Relaxed structures from a DFT study of interstitial Rh at the 1/2⟨110⟩ edge dislocation in Rh (Fm-3m)

They can include metastable forms and reference structures, such as a clean host or a free molecule. Learned potentials proposed many of the starting structures, and made any amorphous part.

The defect in the dipole's cell (Rh745), relaxed in PBEsol with the first 502 atoms held:
745
Lattice="41.6992 0 0 0.0692 26.1953 2.3156 0 0 9.2623" pbc="T T T"
Rh 36.153 1.019 0.745
Rh 14 1.176 0.719
Rh 38.925 1.153 0.724
Rh 0.006 1.285 0.7
Rh 11.214 1.309 0.691
Rh 2.791 1.379 0.671
Rh 5.601 1.407 0.656
Rh 8.422 1.389 0.664
Rh 22.491 7.32 0.716
Rh 25.157 7.276 0.715
Rh 27.825 7.275 0.715
Rh 30.493 7.317 0.715
Rh 19.832 7.403 0.717
Rh 33.156 7.396 0.716
Rh 17.188 7.516 0.725
Rh 35.806 7.503 0.72
Rh 38.43 7.634 0.739
Rh 33.389 0.894 0.767
Rh 14.578 7.658 0.751
Rh 12.017 7.824 0.811
Rh 41.007 7.792 0.788
Rh 1.848 7.905 0.868
Rh 4.384 7.889 0.949
Rh 9.481 7.899 0.9
Rh 6.939 7.875 0.963
Rh 7.033 3.547 1.344
Rh 12.718 3.399 1.441
Rh 1.308 3.503 1.411
Rh 9.903 3.521 1.391
Rh 4.162 3.551 1.354
Rh 31.953 3.004 1.519
Rh 34.696 3.109 1.502
Rh 37.447 3.234 1.481
Rh 15.493 3.253 1.474
Rh 40.213 3.371 1.452
Rh 21.224 9.548 1.485
Rh 23.859 9.484 1.477
Rh 26.498 9.463 1.474
Rh 29.138 9.481 1.477
Rh 31.776 9.541 1.483
Rh 18.597 9.649 1.496
Rh 34.407 9.638 1.492
Rh 15.987 9.783 1.515
Rh 37.022 9.764 1.509
Rh 13.395 9.936 1.548
Rh 39.62 9.91 1.537
Rh 34.248 16.243 1.51
Rh 36.844 16.389 1.54
Rh 0.509 10.043 1.577
Rh 3.093 10.103 1.615
Rh 5.663 10.103 1.632
Rh 8.229 10.099 1.623
Rh 10.809 10.058 1.59
Rh 39.457 16.518 1.558
Rh 0.388 16.619 1.567
Rh 10.941 16.633 1.568
Rh 3.026 16.684 1.574
Rh 5.665 16.708 1.577
Rh 8.304 16.691 1.575
Rh 5.607 5.671 1.94
Rh 2.731 5.662 2.002
Rh 8.459 5.662 1.965
Rh 11.401 5.601 2.108
Rh 16.992 5.339 2.244
Rh 35.967 5.327 2.25
Rh 14.24 5.472 2.208
Rh 38.702 5.452 2.223
Rh 41.498 5.583 2.156
Rh 30.432 11.698 2.241
Rh 7.062 25.436 2.25
Rh 22.426 5.138 2.272
Rh 25.132 5.09 2.277
Rh 27.836 5.09 2.277
Rh 30.541 5.136 2.273
Rh 19.714 5.225 2.262
Rh 33.25 5.219 2.264
Rh 33.052 11.78 2.257
Rh 35.662 11.901 2.276
Rh 38.263 12.043 2.299
Rh 14.754 12.065 2.305
Rh 12.157 12.201 2.336
Rh 40.862 12.181 2.328
Rh 35.438 18.519 2.309
Rh 38.056 18.652 2.33
Rh 1.667 18.846 2.336
Rh 12.33 18.779 2.334
Rh 40.704 18.763 2.335
Rh 4.334 18.893 2.336
Rh 7.002 18.897 2.336
Rh 9.669 18.858 2.336
Rh 34.92 25 2.33
Rh 37.693 25.135 2.309
Rh 12.598 25.284 2.283
Rh 40.458 25.262 2.287
Rh 1.52 25.368 2.266
Rh 4.286 25.429 2.251
Rh 9.834 25.385 2.261
Rh 1.765 12.274 2.36
Rh 4.365 12.309 2.383
Rh 6.959 12.308 2.386
Rh 9.555 12.281 2.368
Rh 37.538 1.086 3.05
Rh 12.607 1.247 3.021
Rh 40.314 1.221 3.028
Rh 1.398 1.339 3
Rh 4.191 1.401 2.976
Rh 7.014 1.404 2.972
Rh 9.82 1.358 2.991
Rh 23.824 7.293 3.031
Rh 26.491 7.27 3.03
Rh 29.16 7.291 3.031
Rh 21.16 7.357 3.032
Rh 31.826 7.352 3.031
Rh 34.484 7.447 3.033
Rh 18.507 7.456 3.035
Rh 15.878 7.583 3.05
Rh 37.122 7.566 3.042
Rh 34.305 14.039 3.05
Rh 32.009 0.839 3.093
Rh 34.77 0.955 3.071
Rh 13.291 7.742 3.093
Rh 39.725 7.71 3.074
Rh 0.58 7.864 3.14
Rh 36.904 14.182 3.078
Rh 13.514 14.338 3.102
Rh 39.507 14.319 3.099
Rh 0.423 14.427 3.116
Rh 10.9 14.44 3.12
Rh 3.044 14.491 3.131
Rh 5.663 14.512 3.139
Rh 8.281 14.496 3.134
Rh 36.52 20.767 3.131
Rh 39.245 20.887 3.111
Rh 0.26 20.987 3.099
Rh 11.084 21.003 3.098
Rh 2.967 21.057 3.092
Rh 5.671 21.086 3.089
Rh 8.376 21.067 3.091
Rh 3.115 7.908 3.229
Rh 10.748 7.88 3.169
Rh 5.66 7.875 3.282
Rh 8.213 7.888 3.255
Rh 2.727 3.541 3.696
Rh 5.598 3.55 3.658
Rh 8.47 3.543 3.677
Rh 11.318 3.47 3.736
Rh 30.584 2.962 3.841
Rh 33.324 3.054 3.827
Rh 16.875 3.184 3.803
Rh 36.07 3.17 3.808
Rh 14.108 3.325 3.774
Rh 38.828 3.302 3.783
Rh 41.604 3.441 3.75
Rh 22.541 9.511 3.796
Rh 25.179 9.468 3.791
Rh 27.818 9.467 3.79
Rh 30.457 9.506 3.795
Rh 19.909 9.594 3.805
Rh 33.093 9.586 3.803
Rh 17.29 9.713 3.82
Rh 35.717 9.698 3.815
Rh 38.323 9.835 3.837
Rh 14.689 9.859 3.846
Rh 35.545 16.317 3.842
Rh 1.567 23.199 3.843
Rh 9.782 23.215 3.841
Rh 4.304 23.256 3.836
Rh 7.043 23.263 3.835
Rh 12.102 10.006 3.884
Rh 40.914 9.983 3.872
Rh 1.802 10.084 3.913
Rh 4.38 10.106 3.942
Rh 6.945 10.101 3.946
Rh 9.517 10.087 3.924
Rh 38.149 16.457 3.866
Rh 12.256 16.589 3.879
Rh 40.77 16.573 3.879
Rh 1.706 16.656 3.886
Rh 4.346 16.701 3.892
Rh 6.985 16.704 3.892
Rh 9.623 16.667 3.887
Rh 35.018 22.852 3.903
Rh 37.778 22.985 3.877
Rh 12.524 23.124 3.856
Rh 40.526 23.104 3.858
Rh 9.921 5.642 4.338
Rh 4.181 5.672 4.271
Rh 7.027 5.668 4.258
Rh 1.252 5.631 4.398
Rh 15.623 5.404 4.545
Rh 12.839 5.542 4.488
Rh 40.089 5.519 4.515
Rh 23.779 5.109 4.591
Rh 26.484 5.084 4.593
Rh 29.188 5.107 4.591
Rh 21.071 5.178 4.583
Rh 31.895 5.173 4.585
Rh 18.355 5.279 4.57
Rh 34.607 5.27 4.573
Rh 37.33 5.388 4.554
Rh 31.743 11.733 4.564
Rh 34.359 11.836 4.581
Rh 16.052 11.989 4.606
Rh 36.964 11.971 4.602
Rh 13.456 12.138 4.636
Rh 39.562 12.115 4.629
Rh 34.145 18.441 4.602
Rh 36.742 18.589 4.638
Rh 39.378 18.711 4.65
Rh 36.308 25.068 4.635
Rh 39.076 25.2 4.614
Rh 0.14 25.319 4.592
Rh 11.216 25.34 4.587
Rh 2.901 25.405 4.573
Rh 5.673 25.44 4.565
Rh 8.449 25.417 4.569
Rh 0.464 12.235 4.659
Rh 10.856 12.248 4.668
Rh 3.066 12.298 4.689
Rh 5.662 12.311 4.703
Rh 8.256 12.3 4.695
Rh 0.334 18.808 4.651
Rh 11.001 18.823 4.651
Rh 3 18.874 4.652
Rh 5.669 18.9 4.652
Rh 8.336 18.883 4.652
Rh 33.53 24.933 4.658
Rh 0.006 1.285 5.331
Rh 11.214 1.309 5.322
Rh 2.791 1.379 5.302
Rh 5.601 1.407 5.287
Rh 8.422 1.389 5.295
Rh 22.491 7.32 5.347
Rh 25.157 7.276 5.346
Rh 27.825 7.275 5.346
Rh 30.493 7.317 5.347
Rh 19.832 7.403 5.348
Rh 33.156 7.396 5.347
Rh 33.389 0.894 5.398
Rh 36.153 1.019 5.376
Rh 14 1.176 5.35
Rh 38.925 1.153 5.355
Rh 17.188 7.516 5.356
Rh 35.806 7.503 5.351
Rh 38.43 7.634 5.37
Rh 14.578 7.658 5.382
Rh 12.017 7.824 5.443
Rh 41.007 7.792 5.419
Rh 33.005 13.975 5.351
Rh 35.604 14.11 5.38
Rh 38.204 14.253 5.405
Rh 12.208 14.394 5.427
Rh 40.813 14.378 5.423
Rh 1.733 14.465 5.44
Rh 9.59 14.474 5.443
Rh 37.885 20.829 5.435
Rh 40.603 20.94 5.42
Rh 1.614 21.026 5.41
Rh 9.729 21.04 5.409
Rh 12.44 20.958 5.419
Rh 4.32 21.077 5.406
Rh 7.023 21.083 5.405
Rh 1.848 7.905 5.5
Rh 9.481 7.899 5.531
Rh 4.354 14.506 5.452
Rh 6.972 14.509 5.454
Rh 35.145 20.702 5.464
Rh 4.384 7.889 5.58
Rh 6.939 7.875 5.594
Rh 1.308 3.503 6.042
Rh 7.033 3.547 5.975
Rh 9.903 3.521 6.022
Rh 4.162 3.551 5.985
Rh 34.696 3.109 6.133
Rh 37.447 3.234 6.112
Rh 15.493 3.252 6.105
Rh 12.718 3.399 6.072
Rh 40.213 3.371 6.083
Rh 21.224 9.548 6.116
Rh 23.859 9.484 6.108
Rh 26.498 9.463 6.105
Rh 29.138 9.481 6.108
Rh 31.776 9.541 6.114
Rh 18.597 9.649 6.127
Rh 34.407 9.638 6.123
Rh 15.987 9.783 6.147
Rh 37.022 9.764 6.14
Rh 34.248 16.243 6.141
Rh 5.673 23.266 6.15
Rh 31.953 3.004 6.15
Rh 13.395 9.936 6.179
Rh 39.62 9.91 6.169
Rh 0.509 10.043 6.208
Rh 3.093 10.103 6.246
Rh 10.809 10.058 6.221
Rh 36.844 16.389 6.171
Rh 39.457 16.518 6.189
Rh 0.388 16.619 6.198
Rh 10.941 16.633 6.199
Rh 3.026 16.684 6.205
Rh 5.665 16.708 6.208
Rh 8.304 16.691 6.206
Rh 36.4 22.92 6.205
Rh 39.153 23.047 6.183
Rh 0.198 23.155 6.166
Rh 2.935 23.233 6.154
Rh 8.413 23.245 6.153
Rh 11.152 23.174 6.163
Rh 5.663 10.103 6.263
Rh 8.229 10.099 6.254
Rh 2.731 5.662 6.633
Rh 5.607 5.671 6.571
Rh 8.459 5.662 6.597
Rh 11.401 5.601 6.739
Rh 14.24 5.472 6.839
Rh 41.498 5.583 6.787
Rh 22.426 5.138 6.903
Rh 25.132 5.09 6.908
Rh 27.836 5.09 6.908
Rh 30.541 5.136 6.904
Rh 19.714 5.225 6.893
Rh 33.25 5.219 6.895
Rh 16.992 5.339 6.875
Rh 35.967 5.327 6.881
Rh 38.702 5.452 6.854
Rh 30.432 11.698 6.872
Rh 33.052 11.78 6.888
Rh 35.662 11.901 6.907
Rh 38.263 12.043 6.93
Rh 14.754 12.065 6.936
Rh 35.438 18.519 6.94
Rh 37.693 25.135 6.94
Rh 12.598 25.284 6.914
Rh 40.458 25.262 6.919
Rh 1.52 25.368 6.897
Rh 4.286 25.429 6.883
Rh 7.062 25.436 6.881
Rh 9.834 25.385 6.892
Rh 12.157 12.201 6.967
Rh 40.862 12.181 6.959
Rh 1.765 12.274 6.991
Rh 4.365 12.309 7.014
Rh 6.959 12.308 7.017
Rh 9.555 12.281 6.999
Rh 38.056 18.652 6.961
Rh 1.667 18.846 6.967
Rh 12.33 18.779 6.965
Rh 40.704 18.763 6.967
Rh 4.334 18.893 6.967
Rh 7.002 18.897 6.967
Rh 9.669 18.858 6.967
Rh 34.92 25 6.961
Rh 1.398 1.339 7.631
Rh 4.191 1.401 7.607
Rh 7.014 1.404 7.603
Rh 9.82 1.358 7.622
Rh 32.009 0.839 7.724
Rh 34.77 0.955 7.702
Rh 37.538 1.086 7.681
Rh 12.607 1.247 7.652
Rh 40.314 1.221 7.659
Rh 23.824 7.293 7.662
Rh 26.491 7.27 7.661
Rh 29.16 7.291 7.662
Rh 21.16 7.357 7.663
Rh 31.826 7.352 7.662
Rh 34.484 7.447 7.663
Rh 18.507 7.456 7.666
Rh 15.878 7.583 7.681
Rh 37.122 7.566 7.673
Rh 13.291 7.742 7.723
Rh 39.725 7.71 7.705
Rh 34.305 14.039 7.682
Rh 36.904 14.182 7.709
Rh 13.514 14.338 7.733
Rh 39.507 14.319 7.73
Rh 0.423 14.427 7.747
Rh 39.245 20.887 7.742
Rh 0.26 20.987 7.73
Rh 11.084 21.003 7.729
Rh 2.967 21.057 7.723
Rh 5.671 21.086 7.721
Rh 8.376 21.067 7.722
Rh 0.58 7.864 7.771
Rh 10.748 7.88 7.8
Rh 10.9 14.44 7.751
Rh 3.044 14.491 7.762
Rh 5.663 14.512 7.77
Rh 8.281 14.496 7.765
Rh 36.52 20.767 7.763
Rh 3.115 7.909 7.86
Rh 5.66 7.875 7.913
Rh 8.213 7.888 7.885
Rh 2.727 3.541 8.327
Rh 5.598 3.55 8.288
Rh 8.47 3.543 8.308
Rh 16.874 3.183 8.434
Rh 36.07 3.17 8.439
Rh 14.108 3.325 8.405
Rh 38.828 3.302 8.414
Rh 41.604 3.441 8.381
Rh 11.318 3.469 8.366
Rh 22.541 9.511 8.427
Rh 25.179 9.468 8.421
Rh 27.818 9.467 8.421
Rh 30.457 9.506 8.426
Rh 19.909 9.594 8.436
Rh 33.093 9.586 8.434
Rh 35.717 9.698 8.446
Rh 30.584 2.962 8.472
Rh 33.324 3.054 8.457
Rh 17.29 9.713 8.451
Rh 38.323 9.835 8.468
Rh 14.689 9.859 8.477
Rh 12.102 10.006 8.515
Rh 40.914 9.983 8.503
Rh 1.802 10.084 8.544
Rh 35.545 16.317 8.473
Rh 38.149 16.457 8.497
Rh 12.256 16.589 8.51
Rh 40.77 16.573 8.51
Rh 1.706 16.656 8.517
Rh 4.346 16.701 8.523
Rh 6.985 16.704 8.523
Rh 9.623 16.667 8.518
Rh 35.018 22.852 8.534
Rh 37.778 22.985 8.508
Rh 12.524 23.124 8.487
Rh 40.526 23.104 8.489
Rh 1.567 23.199 8.474
Rh 9.782 23.215 8.472
Rh 4.304 23.256 8.467
Rh 7.043 23.263 8.466
Rh 4.38 10.106 8.573
Rh 6.945 10.101 8.577
Rh 9.517 10.087 8.555
Rh 4.181 5.672 8.902
Rh 7.027 5.668 8.889
Rh 1.251 5.631 9.029
Rh 9.921 5.642 8.969
Rh 12.839 5.542 9.119
Rh 40.089 5.519 9.145
Rh 23.779 5.109 9.221
Rh 26.484 5.084 9.224
Rh 29.188 5.107 9.222
Rh 21.071 5.178 9.214
Rh 31.895 5.173 9.216
Rh 18.355 5.279 9.201
Rh 34.607 5.27 9.204
Rh 15.623 5.404 9.176
Rh 37.33 5.388 9.185
Rh 31.743 11.733 9.195
Rh 34.359 11.836 9.212
Rh 16.052 11.989 9.237
Rh 36.964 11.971 9.233
Rh 34.145 18.441 9.233
Rh 39.076 25.2 9.245
Rh 0.14 25.319 9.223
Rh 11.216 25.34 9.218
Rh 2.901 25.405 9.204
Rh 5.673 25.44 9.196
Rh 8.449 25.417 9.2
Rh 13.456 12.138 9.266
Rh 39.562 12.115 9.259
Rh 0.464 12.235 9.29
Rh 10.856 12.248 9.299
Rh 3.066 12.298 9.32
Rh 5.662 12.311 9.334
Rh 8.256 12.3 9.326
Rh 36.742 18.589 9.269
Rh 39.378 18.711 9.28
Rh 0.334 18.808 9.282
Rh 11.001 18.823 9.282
Rh 3 18.874 9.282
Rh 5.669 18.9 9.283
Rh 8.336 18.883 9.282
Rh 33.53 24.933 9.288
Rh 36.308 25.068 9.266
Rh 33.005 13.975 9.982
Rh 35.604 14.11 10.011
Rh 38.204 14.253 10.035
Rh 1.614 21.026 10.041
Rh 9.729 21.04 10.04
Rh 12.44 20.958 10.05
Rh 4.32 21.078 10.036
Rh 7.023 21.083 10.036
Rh 12.208 14.394 10.057
Rh 40.813 14.378 10.054
Rh 1.733 14.465 10.071
Rh 4.354 14.506 10.083
Rh 6.972 14.509 10.085
Rh 9.59 14.474 10.074
Rh 35.145 20.702 10.095
Rh 37.885 20.829 10.066
Rh 40.603 20.94 10.051
Rh 36.4 22.92 10.836
Rh 39.153 23.047 10.813
Rh 0.198 23.155 10.796
Rh 2.935 23.233 10.785
Rh 8.413 23.245 10.784
Rh 11.152 23.174 10.794
Rh 5.673 23.266 10.781
Rh 19.558 0.896 0.738
Rh 16.777 1.043 0.731
Rh 25.091 0.709 0.77
Rh 27.88 0.746 0.788
Rh 22.326 0.772 0.753
Rh 30.641 0.808 0.784
Rh 23.744 2.92 1.512
Rh 26.477 2.896 1.521
Rh 29.219 2.939 1.527
Rh 21.007 3 1.502
Rh 18.258 3.12 1.49
Rh 23.944 16.045 1.47
Rh 26.506 16.044 1.457
Rh 29.079 16.041 1.469
Rh 21.357 16.12 1.48
Rh 31.662 16.114 1.49
Rh 18.773 16.261 1.515
Rh 16.178 16.403 1.538
Rh 13.567 16.531 1.556
Rh 27.812 11.65 2.241
Rh 25.191 11.655 2.241
Rh 22.708 18.241 2.229
Rh 27.79 18.237 2.186
Rh 30.319 18.246 2.233
Rh 25.255 18.314 2.182
Rh 23.834 20.613 2.245
Rh 22.572 11.698 2.251
Rh 19.957 11.791 2.264
Rh 17.351 11.917 2.28
Rh 20.161 18.383 2.262
Rh 32.859 18.368 2.276
Rh 17.574 18.533 2.296
Rh 14.959 18.664 2.318
Rh 23.726 24.721 2.335
Rh 20.934 24.861 2.308
Rh 18.126 25.027 2.302
Rh 15.355 25.166 2.295
Rh 26.619 24.771 2.384
Rh 29.401 24.807 2.372
Rh 32.165 24.888 2.354
Rh 15.386 1.113 3.041
Rh 26.505 13.837 3.001
Rh 29.106 13.849 3.01
Rh 21.308 13.933 3.031
Rh 23.909 13.856 3.012
Rh 31.706 13.922 3.028
Rh 19.057 20.65 3.039
Rh 23.712 0.732 3.071
Rh 26.476 0.713 3.094
Rh 20.947 0.826 3.059
Rh 29.264 0.776 3.104
Rh 18.164 0.976 3.051
Rh 18.71 14.06 3.056
Rh 16.114 14.197 3.076
Rh 16.418 20.786 3.085
Rh 13.757 20.906 3.097
Rh 21.622 20.434 3.159
Rh 33.795 20.636 3.168
Rh 31.005 20.532 3.268
Rh 28.222 20.499 3.389
Rh 25.62 20.382 3.72
Rh 25.11 2.902 3.832
Rh 27.845 2.91 3.838
Rh 22.378 2.952 3.824
Rh 19.636 3.057 3.811
Rh 25.222 16.038 3.773
Rh 27.797 16.018 3.772
Rh 22.653 16.08 3.79
Rh 30.372 16.067 3.793
Rh 20.067 16.185 3.818
Rh 32.954 16.176 3.817
Rh 17.474 16.331 3.843
Rh 14.874 16.47 3.864
Rh 20.756 22.735 3.883
Rh 32.281 22.73 3.935
Rh 17.981 22.886 3.865
Rh 15.244 23.017 3.859
Rh 23.726 22.54 3.997
Rh 26.733 22.642 3.984
Rh 29.522 22.657 3.974
Rh 26.545 18.164 4.529
Rh 29.058 18.232 4.522
Rh 23.983 18.29 4.505
Rh 26.502 11.646 4.553
Rh 21.264 11.741 4.572
Rh 23.881 11.668 4.561
Rh 29.124 11.665 4.557
Rh 18.653 11.849 4.586
Rh 21.444 18.296 4.58
Rh 31.587 18.296 4.572
Rh 18.865 18.46 4.593
Rh 16.266 18.599 4.623
Rh 13.645 18.723 4.642
Rh 22.333 24.776 4.627
Rh 19.512 24.955 4.623
Rh 16.739 25.1 4.615
Rh 13.973 25.23 4.605
Rh 25.17 24.713 4.657
Rh 28.022 24.789 4.705
Rh 30.784 24.844 4.682
Rh 25.209 13.837 5.318
Rh 27.806 13.835 5.32
Rh 22.609 13.894 5.333
Rh 30.406 13.879 5.334
Rh 20.373 20.572 5.34
Rh 25.097 0.717 5.402
Rh 27.876 0.744 5.415
Rh 22.328 0.767 5.381
Rh 30.642 0.808 5.417
Rh 19.555 0.9 5.369
Rh 16.777 1.044 5.363
Rh 20.007 13.99 5.361
Rh 17.409 14.12 5.38
Rh 14.813 14.268 5.404
Rh 17.749 20.721 5.388
Rh 15.103 20.85 5.408
Rh 32.397 20.578 5.525
Rh 29.579 20.504 5.664
Rh 26.847 20.426 5.845
Rh 23.751 20.496 5.85
Rh 23.744 2.918 6.146
Rh 21.01 2.999 6.133
Rh 18.259 3.12 6.121
Rh 23.942 16.049 6.09
Rh 26.508 16.013 6.097
Rh 29.084 16.035 6.097
Rh 21.359 16.116 6.121
Rh 31.663 16.112 6.121
Rh 18.768 16.254 6.143
Rh 26.477 2.9 6.152
Rh 29.217 2.937 6.155
Rh 16.177 16.401 6.17
Rh 13.566 16.531 6.188
Rh 22.212 22.611 6.208
Rh 19.371 22.819 6.197
Rh 33.657 22.79 6.233
Rh 16.612 22.955 6.177
Rh 13.881 23.074 6.172
Rh 25.284 22.569 6.272
Rh 28.112 22.63 6.32
Rh 30.9 22.683 6.273
Rh 22.724 18.238 6.849
Rh 27.8 18.194 6.84
Rh 25.249 18.271 6.796
Rh 27.815 11.647 6.87
Rh 22.573 11.699 6.881
Rh 25.192 11.651 6.871
Rh 19.956 11.788 6.894
Rh 17.352 11.917 6.912
Rh 30.323 18.248 6.861
Rh 20.148 18.374 6.884
Rh 32.86 18.366 6.907
Rh 17.569 18.531 6.929
Rh 23.74 24.748 6.936
Rh 20.928 24.862 6.938
Rh 18.122 25.03 6.935
Rh 15.355 25.166 6.926
Rh 14.959 18.664 6.95
Rh 26.598 24.758 6.999
Rh 29.405 24.81 7.009
Rh 32.166 24.888 6.987
Rh 21.585 20.443 7.509
Rh 26.511 13.817 7.635
Rh 23.912 13.86 7.638
Rh 29.106 13.85 7.643
Rh 23.708 0.733 7.71
Rh 26.493 0.732 7.73
Rh 20.944 0.83 7.69
Rh 29.262 0.773 7.733
Rh 18.167 0.972 7.681
Rh 15.386 1.113 7.672
Rh 21.309 13.926 7.666
Rh 31.707 13.921 7.659
Rh 18.709 14.054 7.685
Rh 16.114 14.199 7.709
Rh 19.05 20.646 7.704
Rh 16.422 20.787 7.719
Rh 13.756 20.906 7.727
Rh 33.788 20.636 7.799
Rh 30.991 20.532 7.898
Rh 25.356 20.503 8.074
Rh 28.148 20.461 8.095
Rh 19.635 3.057 8.442
Rh 25.236 16.019 8.398
Rh 27.795 16.022 8.412
Rh 22.654 16.063 8.42
Rh 30.372 16.066 8.424
Rh 20.065 16.183 8.444
Rh 32.955 16.175 8.448
Rh 25.11 2.901 8.465
Rh 27.85 2.916 8.473
Rh 22.377 2.952 8.456
Rh 17.478 16.334 8.476
Rh 14.875 16.47 8.495
Rh 20.772 22.73 8.51
Rh 23.872 22.697 8.527
Rh 17.982 22.888 8.499
Rh 15.246 23.016 8.491
Rh 26.701 22.626 8.632
Rh 29.508 22.641 8.61
Rh 32.279 22.729 8.565
Rh 26.528 18.262 9.114
Rh 26.502 11.643 9.188
Rh 21.264 11.74 9.203
Rh 23.882 11.671 9.191
Rh 29.123 11.667 9.189
Rh 18.653 11.849 9.218
Rh 24.01 18.17 9.154
Rh 29.06 18.214 9.158
Rh 21.46 18.317 9.177
Rh 31.588 18.298 9.202
Rh 18.882 18.465 9.232
Rh 16.739 25.101 9.247
Rh 13.974 25.229 9.236
Rh 16.273 18.6 9.256
Rh 13.645 18.722 9.272
Rh 23.147 20.478 9.294
Rh 22.342 24.781 9.254
Rh 25.188 24.77 9.315
Rh 28.011 24.786 9.322
Rh 30.782 24.84 9.312
Rh 19.522 24.951 9.251
Rh 25.211 13.843 9.951
Rh 27.805 13.837 9.954
Rh 22.609 13.888 9.969
Rh 30.405 13.881 9.966
Rh 20.006 13.987 9.989
Rh 17.411 14.124 10.013
Rh 14.814 14.269 10.036
Rh 20.47 20.57 10.013
Rh 17.756 20.723 10.022
Rh 15.1 20.849 10.038
Rh 32.395 20.581 10.157
Rh 29.593 20.494 10.291
Rh 26.658 20.484 10.425
Rh 22.195 22.613 10.815
Rh 19.373 22.812 10.815
Rh 16.615 22.955 10.809
Rh 13.881 23.075 10.804
Rh 28.099 22.613 10.933
Rh 25.294 22.67 10.894
Rh 30.899 22.683 10.901
Rh 33.657 22.791 10.865
